Relaxed structures from a DFT study of an O vacancy near the interface of SiO2 on 4H-SiC(1-100)

They can include metastable forms and reference structures, such as a clean host or a free molecule. Learned potentials proposed many of the starting structures, and made any amorphous part.

A periodic cell (C160H8O137Si224, charge +1, net moment 1 μB), relaxed in HSE06:
529
Lattice="12.3112 10.0772 0 -12.3112 10.0772 0 -0.1149 0.7693 25.09" pbc="T T T"
C -7.71 7.195 0.132
Si -4.677 5.178 0.213
Si 4.518 5.281 0.18
C -4.547 7.083 0.21
C 7.78 7.085 0.152
C 4.596 7.195 0.172
H 3.031 10.029 0.185
H -9.273 10.06 0.181
Si -4.687 15.251 0.173
Si 4.538 15.355 0.18
C 1.46 17.275 0.183
Si 1.476 5.301 0.336
C 1.486 7.189 0.257
Si 1.482 15.37 0.297
Si -1.56 5.16 0.376
C -1.569 7.052 0.391
Si -1.569 15.22 0.363
C -1.565 17.115 0.354
Si 6.167 7.778 1.041
C -6.236 14.663 1.046
Si 3.022 2.792 1.136
C -3.155 4.55 1.149
Si -9.257 7.771 1.11
Si -6.148 7.777 1.054
Si 3.052 7.766 1.148
Si -6.219 12.773 1.14
Si 6.096 12.772 1.146
Si 3.024 12.866 1.14
C -3.165 14.625 1.131
C 6.078 14.66 1.062
Si -3.126 2.706 1.243
Si -0.024 2.675 1.194
C -0.012 4.552 1.202
C 3.032 4.682 1.197
Si -3.099 7.767 1.218
Si -0.031 7.767 1.207
Si 9.213 7.765 1.181
C -9.275 9.638 1.195
C -0.078 9.645 1.209
C 3.042 9.635 1.21
C -6.152 9.658 1.165
C -3.123 9.662 1.193
C 6.167 9.659 1.165
C 9.193 9.66 1.189
Si -0.016 12.725 1.166
Si -3.132 12.778 1.235
C -0.004 14.617 1.163
C 3.032 14.767 1.178
Si -0.044 17.848 1.184
C -0.083 19.727 1.206
C 1.524 2.095 2.042
Si -7.721 10.287 2.029
Si 4.592 10.284 2.031
C -7.764 12.185 2.009
C 1.527 12.17 2.04
C 4.551 12.185 2.01
C -1.572 2.089 2.091
Si -10.813 10.282 2.055
Si -4.652 10.273 2.097
Si -1.591 10.27 2.108
Si 1.499 10.276 2.055
Si 7.662 10.273 2.099
Si 10.716 10.274 2.116
C -4.684 12.169 2.071
C -1.57 12.166 2.076
C 7.632 12.168 2.073
C -6.166 7.121 2.85
C 6.157 7.122 2.843
Si -6.201 5.222 2.882
Si -3.129 5.219 2.933
Si 6.112 5.223 2.873
C 3.053 7.143 2.931
Si -3.133 15.294 2.916
Si -0.025 15.281 2.945
Si 3.043 15.334 2.947
C -3.101 17.192 2.932
C -0.023 17.185 2.933
C 3.046 17.223 2.898
Si -0.028 5.212 2.971
Si 3.045 5.257 2.96
C -3.104 7.114 2.962
C -0.024 7.11 2.962
Si 1.512 2.714 3.828
C -4.668 4.599 3.807
C -1.584 4.598 3.83
C 4.589 4.606 3.807
Si -4.651 7.741 3.816
Si -1.564 7.739 3.85
Si 7.666 7.74 3.808
Si -7.711 7.758 3.777
Si 1.515 7.753 3.839
Si 4.608 7.757 3.784
C -10.812 9.64 3.824
C -7.719 9.646 3.804
C -4.647 9.629 3.85
C 1.5 9.641 3.83
C 4.597 9.645 3.808
C 7.669 9.628 3.849
Si -7.741 12.793 3.802
Si -4.662 12.788 3.832
Si -1.571 12.786 3.838
Si 1.512 12.787 3.822
Si 4.57 12.791 3.803
Si 7.65 12.788 3.836
C -4.667 14.677 3.8
C -1.582 14.675 3.81
C 1.512 14.679 3.838
C 4.582 14.684 3.803
Si -1.565 17.813 3.833
Si 1.513 17.831 3.822
Si -1.572 2.711 3.851
C 1.513 4.602 3.853
C -1.577 9.628 3.861
C 10.735 9.624 3.86
Si -0.032 0.19 4.728
C -0.031 2.086 4.715
Si -9.264 10.267 4.702
Si -6.19 10.269 4.71
Si -3.11 10.264 4.738
Si -0.032 10.266 4.729
Si 3.049 10.265 4.704
Si 6.124 10.268 4.712
Si 9.201 10.263 4.74
C -9.267 12.162 4.702
C -6.201 12.162 4.691
C -3.113 12.162 4.715
C -0.031 12.164 4.71
C 3.044 12.162 4.7
C 6.111 12.162 4.691
C 9.197 12.16 4.722
Si -4.654 5.23 5.59
Si -1.575 5.23 5.607
Si 1.507 5.231 5.627
Si 4.59 5.231 5.586
C -7.718 7.127 5.563
C -4.647 7.122 5.59
C -1.566 7.12 5.617
C 1.513 7.125 5.617
C 4.602 7.127 5.572
C 7.669 7.121 5.584
Si -4.652 15.307 5.585
Si -1.574 15.305 5.593
Si 1.505 15.307 5.615
Si 4.586 15.308 5.582
C -1.566 17.196 5.603
C 1.511 17.201 5.6
Si -0.036 2.711 6.489
C -3.109 4.598 6.484
C -0.043 4.6 6.502
C 3.055 4.6 6.498
Si -6.181 7.748 6.47
Si -3.106 7.747 6.493
Si -0.031 7.745 6.51
Si 3.062 7.745 6.488
Si 6.136 7.748 6.474
C -9.266 9.634 6.476
C -6.183 9.635 6.478
C -3.101 9.635 6.504
C -0.032 9.633 6.5
C 3.047 9.633 6.481
C 6.131 9.635 6.481
C 9.212 9.634 6.505
Si -9.269 12.786 6.474
Si -6.188 12.785 6.46
Si -3.104 12.786 6.491
Si -0.037 12.786 6.484
Si 3.041 12.784 6.472
Si 6.122 12.784 6.46
Si 9.206 12.786 6.496
C -6.19 14.673 6.464
C -3.107 14.675 6.477
C -0.044 14.677 6.492
C 3.05 14.676 6.491
C 6.117 14.672 6.462
Si -3.105 17.823 6.489
Si -0.032 17.822 6.499
Si 3.057 17.822 6.478
C -0.031 19.71 6.497
C -7.724 12.158 7.325
C -4.649 12.16 7.35
C 4.587 12.156 7.324
C -1.563 2.09 7.396
C 1.496 2.082 7.357
Si -10.805 10.265 7.374
Si -7.724 10.263 7.353
Si -4.642 10.266 7.37
Si -1.562 10.269 7.397
Si 1.506 10.263 7.377
Si 4.589 10.261 7.356
Si 7.67 10.265 7.373
Si 10.75 10.268 7.397
C -1.563 12.168 7.393
C 1.495 12.158 7.354
C 7.661 12.159 7.352
C -6.169 7.118 8.237
C 6.147 7.118 8.243
Si -6.188 15.304 8.233
Si 6.121 15.303 8.231
Si -3.104 5.23 8.264
Si -0.05 5.227 8.286
Si 3.055 5.225 8.286
C -3.102 7.123 8.267
C -0.038 7.12 8.291
C 3.065 7.119 8.274
Si -3.102 15.307 8.26
Si -0.051 15.304 8.278
Si 3.053 15.301 8.278
C -3.101 17.2 8.265
C -0.039 17.197 8.282
C 3.061 17.196 8.263
Si 1.487 2.698 9.126
C -4.657 4.596 9.092
C 1.489 4.589 9.15
Si -7.69 7.733 9.136
Si -4.638 7.75 9.147
Si 4.626 7.733 9.147
C -10.809 9.63 9.15
C -7.715 9.617 9.116
C -4.631 9.635 9.14
C 4.598 9.616 9.121
C 7.681 9.634 9.142
Si -7.718 12.784 9.078
Si -4.648 12.787 9.119
Si 1.486 12.774 9.123
Si 4.592 12.782 9.076
Si 7.662 12.786 9.12
C -4.654 14.674 9.093
C 1.488 14.665 9.142
Si 1.513 17.82 9.147
Si -1.559 2.714 9.185
C -1.585 4.605 9.21
C 4.61 4.596 9.167
Si -1.581 7.749 9.184
Si 1.514 7.742 9.157
Si 7.675 7.749 9.155
C -1.555 9.638 9.174
C 1.501 9.629 9.155
C 10.758 9.637 9.173
Si -1.56 12.791 9.182
C -1.584 14.683 9.206
C 4.608 14.671 9.161
Si -1.581 17.826 9.182
C -9.258 12.123 9.907
C 3.052 12.123 9.905
Si -9.25 10.227 10.002
Si 3.061 10.226 10.006
Si -6.182 10.265 9.987
Si -3.094 10.275 10.043
Si 6.13 10.264 9.992
Si 9.217 10.273 10.041
C -6.201 12.148 9.953
C 6.108 12.147 9.952
C -3.116 12.158 10.014
C 9.196 12.156 10.014
C -0.014 2.096 10.104
Si -0.023 10.268 10.085
C -0.015 12.173 10.102
Si -0.02 20.346 10.081
Si -4.662 5.234 10.838
Si -4.661 15.312 10.841
Si 1.482 5.232 10.918
C -7.644 7.113 10.92
C -4.63 7.134 10.929
C 1.518 7.123 10.934
C 4.674 7.115 10.935
C 7.682 7.133 10.942
Si 1.483 15.31 10.909
C 1.519 17.201 10.922
Si 4.651 5.221 10.979
Si -1.594 5.255 11.017
C -1.601 7.149 10.99
Si -1.594 15.333 11.013
Si 4.65 15.297 10.972
C -1.601 17.227 10.99
Si -9.274 12.775 11.604
Si 3.036 12.775 11.601
C 3.036 4.585 11.737
Si -6.242 12.753 11.706
Si 6.068 12.755 11.703
C 3.035 14.663 11.73
C -3.19 4.563 11.776
Si 3.113 7.694 11.772
Si -6.135 7.804 11.823
Si -0.033 7.755 11.812
Si 6.184 7.807 11.849
C -9.233 9.566 11.783
C 3.077 9.567 11.789
C -6.171 9.678 11.752
C -3.088 9.696 11.833
C 6.142 9.679 11.76
C 9.222 9.694 11.829
Si -3.101 12.762 11.786
Si 9.212 12.761 11.785
C -3.19 14.641 11.777
C 6.208 14.627 11.848
Si -0.028 17.835 11.801
Si 3.112 17.771 11.761
Si -0.012 2.746 11.921
C -0.047 4.642 11.926
Si -3.138 7.82 11.867
C -0.018 9.621 11.884
Si -0.012 12.827 11.916
C -6.101 14.626 11.852
C -0.044 14.723 11.918
Si -3.136 17.896 11.878
C -0.011 19.699 11.877
C 1.618 2.048 12.649
Si -7.717 10.278 12.638
Si 4.593 10.281 12.643
C 1.616 12.128 12.645
C -7.794 12.168 12.582
C -4.706 12.199 12.628
C 4.515 12.17 12.581
C 7.605 12.202 12.622
C -1.575 2.078 12.71
Si -10.733 10.22 12.682
Si 1.573 10.222 12.684
Si -4.662 10.332 12.662
Si 7.652 10.338 12.661
C -1.574 12.164 12.706
Si -1.547 10.292 12.789
Si 10.765 10.282 12.777
O -3.612 4.94 13.129
O -3.612 15.025 13.13
O 3.285 6.919 13.222
O 3.283 16.998 13.212
O -0.091 7.086 13.311
O -0.073 17.172 13.3
Si 2.988 5.331 13.441
Si 2.991 15.409 13.433
O -5.926 7.503 13.452
O 6.408 7.528 13.486
O -3.342 7.567 13.497
Si -5.15 14.524 13.512
Si 7.16 14.52 13.507
O -3.331 17.657 13.516
Si 0.078 5.492 13.617
Si 0.087 15.578 13.603
H -1.645 2.469 13.733
H -1.642 12.556 13.729
O 2.125 2.523 13.93
O 2.122 12.606 13.925
O -4.989 12.913 13.866
O 7.318 12.91 13.862
H -7.677 9.825 14.043
H 4.631 9.831 14.049
Si -8.547 12.853 14.116
Si 3.761 12.856 14.113
O 1.564 5.247 14.183
O -10.553 9.721 14.217
O -4.704 9.726 14.176
O 1.737 9.724 14.218
O 7.625 9.755 14.184
O 1.569 15.326 14.179
O 3.999 4.4 14.318
Si -4.655 8.1 14.323
O 10.824 9.776 14.338
O 4.001 14.48 14.312
Si 7.683 8.133 14.358
O -1.484 9.839 14.367
O -0.907 5.047 14.821
O -0.905 15.154 14.804
O -5.654 5.11 14.854
O -5.659 15.191 14.859
O -8.11 12.158 15.483
O 4.187 12.161 15.482
O 2.81 7.747 15.73
Si 1.774 9.001 15.657
O 2.839 17.809 15.727
Si 1.802 19.065 15.65
O -4.653 7.826 15.919
Si -1.116 9.411 15.89
O 0.283 18.569 15.934
Si -1.063 19.475 15.855
O 7.725 7.913 15.972
O 0.248 8.527 15.952
Si -0.954 4.685 16.396
Si -0.95 14.743 16.364
Si -6.193 15.236 16.379
Si 6.144 15.212 16.38
O -7.196 6.387 16.473
O 5.088 6.407 16.457
O -1.258 13.158 16.453
O -1.308 3.113 16.561
O -2.347 8.674 16.601
O 11.64 10.729 16.656
O -2.255 18.777 16.666
Si -8.287 7.504 16.815
Si 3.995 7.522 16.824
O -9.997 10.066 16.764
O 2.3 10.085 16.753
O -0.788 10.682 16.816
Si -8.093 12.9 16.919
Si 4.218 12.901 16.918
O 5.511 13.84 16.953
O -6.812 13.859 16.961
O 2.965 3.819 17.121
O 0.482 4.929 17.14
O -2.147 5.484 17.115
O -7.653 8.998 17.101
O 4.643 9.012 17.102
O 2.985 13.926 17.131
O 0.47 14.99 17.148
O -2.167 15.503 17.084
Si -3.799 8.353 17.229
O -4.845 5.225 17.257
Si 8.608 8.371 17.297
O -4.878 15.375 17.26
Si -0.593 1.994 17.476
Si -0.59 12.1 17.475
Si -8.684 10.125 17.719
Si 3.604 10.133 17.723
O 0.961 12.485 17.72
O 0.918 2.444 17.812
Si 1.551 13.985 17.842
Si 1.55 3.936 17.865
O -8.099 11.622 17.925
O 4.2 11.628 17.926
Si -3.486 5.537 18.019
O -4.519 9.638 17.965
Si -3.492 15.601 18.002
O 3.245 7.097 18.2
O 8.029 9.655 18.152
O 3.276 17.161 18.206
O -3.647 7.143 18.333
O -3.566 17.205 18.357
O -1.293 1.851 18.926
O -1.244 12.231 18.94
O -3.416 14.438 19.144
O -3.376 4.386 19.181
O -9.067 9.555 19.202
O 3.201 9.575 19.193
O 1.836 4.376 19.391
O 1.806 14.4 19.39
Si -8.815 7.984 19.527
Si 3.299 7.991 19.549
Si -4.268 10.218 19.491
O -2.702 9.806 19.627
Si 7.961 10.273 19.701
O -4.41 11.872 19.763
O 7.773 11.966 19.827
O -7.313 7.742 20.015
O -0.308 18.185 20.125
O 4.742 7.696 20.197
Si -3.751 13.327 20.304
Si 8.57 13.351 20.338
O 2.032 7.598 20.438
O -0.642 8.154 20.377
Si -1.016 2.077 20.5
O -5.248 9.349 20.498
O 6.843 9.336 20.503
Si -1.029 12.241 20.541
O 2.372 17.591 20.6
Si -1.64 9.385 20.763
O 0.184 3.062 20.915
Si 1.189 4.337 20.868
Si 1.267 14.354 20.903
Si 0.846 17.357 20.942
O 0.196 13.169 21.05
O -2.393 2.695 21.057
O 0.362 5.722 21.079
Si 0.585 7.332 21.084
Si 6.028 8.034 21.099
Si -6.128 8.082 21.055
O -0.772 10.728 21.06
O 11.688 10.668 21.089
O -2.405 12.881 21.092
O 6.918 6.68 21.245
O 0.538 15.815 21.167
O -5.304 6.71 21.292
Si -0.85 19.195 21.296
O -4.546 14.251 21.415
O 7.868 14.289 21.486
O -2.323 18.871 21.818
O 2.384 4.119 21.972
O -2.638 9 21.966
O 2.489 14.158 21.966
Si -4.535 15.709 22.147
Si -4.452 5.671 22.209
O -3.077 16.467 22.316
O 0.468 18.404 22.292
O -3.019 6.446 22.407
O -6.897 8.352 22.448
O 0.624 7.886 22.588
O 5.451 8.283 22.577
Si -2.879 17.914 23.028
Si -2.922 7.923 23.1
O -9.415 8.968 23.095
O 2.918 8.986 23.14
Si 2.716 4.508 23.51
Si 2.773 14.574 23.506
Si -7.85 8.928 23.591
Si 4.45 8.928 23.64
O -4.973 5.479 23.74
Si 1.39 8.792 23.662
O 0.745 10.3 23.698
O -11.554 10.397 23.704
O -7.351 10.483 23.736
O 4.976 10.483 23.74
O -4.997 15.542 23.703
Si 1.388 18.98 23.657
O 4.068 5.417 23.764
O 4.12 15.479 23.763
O 1.439 5.425 23.93
O -4.313 8.245 23.925
O 8.072 8.247 23.855
O 10.486 10.94 23.901
O -4.675 10.981 23.877
O -1.829 10.963 23.911
O 7.645 10.982 23.874
O 1.498 15.538 23.87
H -1.638 15.578 24.039
O -1.611 18.155 24.026
H -1.608 5.511 24.058
O -1.657 8.159 24.084
Si -0.359 1.09 24.613
O 2.838 3.263 24.583
Si -0.339 11.116 24.582
Si -6.151 11.195 24.563
Si 6.165 11.198 24.565
Si -3.252 11.292 24.619
Si 9.059 11.295 24.622
O 2.846 13.343 24.586
O -0.129 2.696 24.793
O -0.093 12.733 24.778
O -6.371 12.8 24.753
O 5.954 12.805 24.756
O -3.244 12.913 24.825
O 9.089 12.911 24.83
